Relaxed structures from a DFT study of C on O's site next to interstitial H in Al2O3 (R-3c)

They can include metastable forms, forms that only their symmetry keeps from distorting, and reference structures, such as a clean host or a free molecule. Many lattices were held, and may come from another functional. Learned potentials proposed many of the starting structures, and made any amorphous part.

A supercell with the defect (32 Al, 1 C, 1 H and 47 O atoms, charge +3), relaxed in r2SCAN:
81
Lattice="4.7596 8.2438 0 9.5191 0 0 4.7596 -2.7479 -8.6642" pbc="T T T"
Al 9.533 0.001 -8.407
Al 14.281 -0.004 -8.41
Al 11.922 4.095 -8.439
Al 16.656 4.158 -8.356
O 5.709 -1.383 -7.557
O 10.456 -1.379 -7.59
O 12.64 -0.118 -7.58
O 10.232 1.484 -7.567
O 12.836 2.734 -7.595
O 8.096 2.795 -7.604
O 10.264 3.999 -7.612
O 15.023 3.977 -7.567
O 12.693 5.57 -7.642
O 17.399 5.623 -7.574
O 7.833 -0.121 -7.527
O 15.034 1.436 -7.525
Al 7.203 1.466 -6.856
Al 11.896 1.367 -6.756
Al 9.522 5.466 -6.775
Al 14.337 5.472 -6.746
Al 7.211 -1.565 -6.417
Al 11.92 -1.37 -6.267
Al 9.529 2.745 -6.264
Al 14.257 2.745 -6.265
O 8.812 -1.507 -5.465
O 10.973 5.38 -5.497
O 4.071 -1.471 -5.397
O 11.183 0.106 -5.416
O 8.488 1.328 -5.421
O 13.336 1.391 -5.424
O 6.388 2.576 -5.421
O 11.144 2.602 -5.401
O 8.761 4.215 -5.438
O 13.553 4.228 -5.411
O 15.744 5.505 -5.42
Al 9.537 -0.014 -4.655
Al 11.905 4.076 -4.577
Al 7.121 4.167 -4.574
H 11.843 6.738 -4.611
Al 4.579 0.067 -4.526
C 6.601 -0.605 -4.316
Al 9.496 5.411 -4.166
Al 11.825 1.388 -4.081
Al 14.269 5.489 -4.093
Al 7.06 1.572 -4.046
O 7.664 -0.065 -3.458
O 10.389 7.006 -3.352
O 10.131 1.223 -3.262
O 5.685 4.135 -3.257
O 10.43 4.122 -3.251
O 7.885 5.403 -3.272
O 3.28 0.014 -3.227
O 5.422 1.299 -3.229
O 7.866 2.912 -3.233
O 12.593 2.854 -3.238
O 12.615 5.396 -3.244
O 14.933 7.021 -3.247
Al 4.735 2.802 -2.387
Al 9.502 2.758 -2.39
Al 7.148 6.851 -2.424
Al 11.946 6.771 -2.211
Al 7.145 4.129 -1.906
Al 11.882 4.09 -1.928
Al 9.642 0.007 -1.838
Al 4.742 0.085 -1.836
O 1.718 -0.114 -1.077
O 6.409 -0.13 -1.075
O 4.022 1.535 -1.053
O 8.776 1.451 -1.114
O 10.959 2.726 -1.087
O 6.215 2.758 -1.083
O 4.016 4.025 -1.072
O 8.8 3.998 -1.069
O 6.425 5.623 -1.104
O 8.652 6.859 -1.138
O 13.382 6.912 -1.091
O 11.183 5.578 -1.05
Al 2.386 1.393 -0.275
Al 4.783 5.5 -0.251
Al 7.14 1.39 -0.24
Al 9.519 5.488 -0.245

A supercell with the defect (32 Al, 1 C, 1 H and 47 O atoms, charge +3), relaxed in HSE06:
81
Lattice="4.7596 8.2438 0 9.5191 0 0 4.7596 -2.7479 -8.6642" pbc="T T T"
Al 9.533 0.001 -8.407
Al 14.281 -0.003 -8.408
Al 11.922 4.095 -8.438
Al 16.655 4.159 -8.352
O 5.709 -1.383 -7.558
O 10.457 -1.379 -7.59
O 12.64 -0.118 -7.58
O 10.231 1.484 -7.567
O 12.837 2.734 -7.596
O 8.096 2.796 -7.603
O 10.264 3.998 -7.613
O 15.023 3.978 -7.566
O 12.694 5.571 -7.642
O 17.399 5.623 -7.572
O 7.833 -0.122 -7.528
O 15.034 1.436 -7.524
Al 7.203 1.465 -6.857
Al 11.896 1.367 -6.757
Al 9.523 5.466 -6.777
Al 14.337 5.473 -6.746
Al 7.21 -1.565 -6.419
Al 11.921 -1.37 -6.266
Al 9.529 2.745 -6.262
Al 14.257 2.746 -6.264
O 8.809 -1.506 -5.464
O 10.973 5.38 -5.498
O 4.072 -1.472 -5.397
O 11.183 0.107 -5.416
O 8.486 1.327 -5.421
O 13.335 1.392 -5.425
O 6.388 2.575 -5.421
O 11.144 2.602 -5.401
O 8.76 4.214 -5.438
O 13.553 4.228 -5.41
O 15.743 5.506 -5.42
Al 9.536 -0.014 -4.659
Al 11.905 4.075 -4.578
Al 7.12 4.169 -4.574
H 11.841 6.736 -4.611
Al 4.58 0.069 -4.532
C 6.596 -0.613 -4.303
Al 9.497 5.41 -4.166
Al 11.824 1.387 -4.08
Al 14.267 5.489 -4.091
Al 7.057 1.574 -4.045
O 7.649 -0.068 -3.463
O 10.398 7.007 -3.354
O 10.129 1.223 -3.262
O 5.685 4.135 -3.257
O 10.43 4.123 -3.252
O 7.886 5.403 -3.272
O 3.282 0.013 -3.23
O 5.42 1.3 -3.228
O 7.865 2.912 -3.232
O 12.592 2.854 -3.239
O 12.615 5.395 -3.242
O 14.931 7.023 -3.248
Al 4.734 2.803 -2.388
Al 9.502 2.759 -2.391
Al 7.149 6.851 -2.427
Al 11.948 6.769 -2.207
Al 7.145 4.129 -1.904
Al 11.882 4.089 -1.928
Al 9.643 0.008 -1.837
Al 4.743 0.086 -1.835
O 1.72 -0.113 -1.078
O 6.41 -0.131 -1.073
O 4.023 1.535 -1.053
O 8.777 1.451 -1.113
O 10.959 2.727 -1.087
O 6.215 2.758 -1.082
O 4.017 4.024 -1.073
O 8.801 3.998 -1.068
O 6.426 5.624 -1.104
O 8.654 6.86 -1.139
O 13.383 6.913 -1.09
O 11.184 5.577 -1.048
Al 2.387 1.393 -0.277
Al 4.784 5.5 -0.251
Al 7.141 1.391 -0.241
Al 9.519 5.488 -0.247

A supercell with the defect (32 Al, 1 C, 1 H and 47 O atoms, charge +3), relaxed in PBEsol:
81
Lattice="4.7596 8.2438 0 9.5191 0 0 4.7596 -2.7479 -8.6642" pbc="T T T"
Al 9.53 0.003 -8.407
Al 14.276 -0.004 -8.411
Al 11.921 4.099 -8.437
Al 16.654 4.158 -8.35
O 5.704 -1.379 -7.558
O 10.455 -1.377 -7.592
O 12.636 -0.117 -7.581
O 10.229 1.485 -7.566
O 12.834 2.737 -7.595
O 8.097 2.796 -7.601
O 10.263 3.998 -7.611
O 15.018 3.979 -7.567
O 12.687 5.581 -7.641
O 17.395 5.628 -7.574
O 7.831 -0.118 -7.53
O 15.025 1.438 -7.524
Al 7.195 1.464 -6.855
Al 11.894 1.369 -6.758
Al 9.52 5.467 -6.779
Al 14.329 5.478 -6.75
Al 7.198 -1.544 -6.401
Al 11.919 -1.369 -6.265
Al 9.526 2.744 -6.26
Al 14.253 2.75 -6.264
O 8.812 -1.503 -5.465
O 10.969 5.379 -5.497
O 4.075 -1.472 -5.401
O 11.184 0.107 -5.414
O 8.485 1.329 -5.418
O 13.333 1.396 -5.426
O 6.387 2.577 -5.426
O 11.143 2.6 -5.4
O 8.759 4.217 -5.441
O 13.552 4.233 -5.411
O 15.74 5.508 -5.42
Al 9.535 -0.012 -4.654
Al 11.904 4.074 -4.579
Al 7.12 4.166 -4.579
H 11.874 6.687 -4.578
Al 4.591 0.068 -4.54
C 6.621 -0.629 -4.311
Al 9.498 5.414 -4.164
Al 11.828 1.384 -4.077
Al 14.271 5.49 -4.092
Al 7.066 1.571 -4.05
O 7.673 -0.07 -3.459
O 10.395 7.008 -3.353
O 10.129 1.223 -3.263
O 5.687 4.134 -3.259
O 10.434 4.124 -3.251
O 7.885 5.403 -3.273
O 3.288 0.013 -3.229
O 5.428 1.293 -3.239
O 7.869 2.917 -3.236
O 12.594 2.854 -3.239
O 12.615 5.397 -3.244
O 14.932 7.023 -3.246
Al 4.738 2.8 -2.392
Al 9.504 2.76 -2.394
Al 7.146 6.853 -2.428
Al 11.948 6.77 -2.204
Al 7.145 4.132 -1.906
Al 11.883 4.088 -1.924
Al 9.638 0.008 -1.838
Al 4.742 0.081 -1.842
O 1.721 -0.114 -1.079
O 6.41 -0.132 -1.077
O 4.024 1.537 -1.058
O 8.773 1.454 -1.116
O 10.956 2.725 -1.087
O 6.212 2.758 -1.087
O 4.017 4.024 -1.072
O 8.8 3.997 -1.069
O 6.424 5.625 -1.105
O 8.652 6.857 -1.14
O 13.383 6.914 -1.082
O 11.186 5.575 -1.042
Al 2.387 1.392 -0.272
Al 4.784 5.5 -0.251
Al 7.136 1.391 -0.243
Al 9.517 5.487 -0.245

A supercell with the defect (32 Al, 1 C, 1 H and 47 O atoms, charge +3), relaxed in RPBE:
81
Lattice="4.7596 8.2438 0 9.5191 0 0 4.7596 -2.7479 -8.6642" pbc="T T T"
Al 9.529 0.002 -8.405
Al 14.277 -0.005 -8.41
Al 11.921 4.097 -8.438
Al 16.655 4.157 -8.351
O 5.701 -1.377 -7.555
O 10.451 -1.378 -7.592
O 12.638 -0.114 -7.581
O 10.231 1.481 -7.565
O 12.83 2.736 -7.596
O 8.092 2.795 -7.6
O 10.265 4.001 -7.612
O 15.021 3.98 -7.567
O 12.692 5.574 -7.643
O 17.399 5.624 -7.574
O 7.832 -0.116 -7.527
O 15.028 1.43 -7.519
Al 7.195 1.462 -6.852
Al 11.894 1.368 -6.758
Al 9.522 5.466 -6.779
Al 14.332 5.476 -6.75
Al 7.202 -1.549 -6.407
Al 11.922 -1.369 -6.265
Al 9.526 2.743 -6.26
Al 14.254 2.749 -6.265
O 8.811 -1.5 -5.466
O 10.975 5.38 -5.498
O 4.077 -1.467 -5.402
O 11.183 0.103 -5.414
O 8.488 1.327 -5.418
O 13.339 1.395 -5.426
O 6.385 2.578 -5.424
O 11.141 2.603 -5.4
O 8.757 4.213 -5.44
O 13.551 4.229 -5.411
O 15.746 5.507 -5.42
Al 9.536 -0.012 -4.654
Al 11.906 4.075 -4.578
Al 7.121 4.165 -4.578
H 11.861 6.714 -4.591
Al 4.594 0.071 -4.539
C 6.614 -0.616 -4.315
Al 9.498 5.415 -4.164
Al 11.828 1.384 -4.077
Al 14.271 5.49 -4.092
Al 7.065 1.57 -4.049
O 7.679 -0.065 -3.451
O 10.131 1.227 -3.264
O 5.684 4.134 -3.259
O 10.43 4.125 -3.25
O 7.888 5.407 -3.273
O 10.39 7.002 -3.345
O 3.284 0.013 -3.23
O 5.428 1.298 -3.237
O 12.596 2.849 -3.238
O 7.872 2.912 -3.236
O 12.62 5.397 -3.242
O 14.935 7.019 -3.247
Al 4.737 2.801 -2.39
Al 9.504 2.76 -2.393
Al 7.145 6.853 -2.43
Al 11.948 6.769 -2.206
Al 7.145 4.131 -1.906
Al 11.883 4.088 -1.925
Al 9.636 0.008 -1.841
Al 4.741 0.08 -1.842
O 1.717 -0.111 -1.08
O 6.408 -0.129 -1.077
O 8.77 1.45 -1.117
O 4.022 1.533 -1.057
O 10.96 2.725 -1.087
O 6.216 2.758 -1.086
O 4.014 4.027 -1.071
O 8.798 4 -1.069
O 6.422 5.621 -1.105
O 8.655 6.856 -1.141
O 13.386 6.913 -1.084
O 11.183 5.571 -1.043
Al 2.386 1.392 -0.274
Al 4.783 5.5 -0.251
Al 7.136 1.391 -0.244
Al 9.517 5.487 -0.246
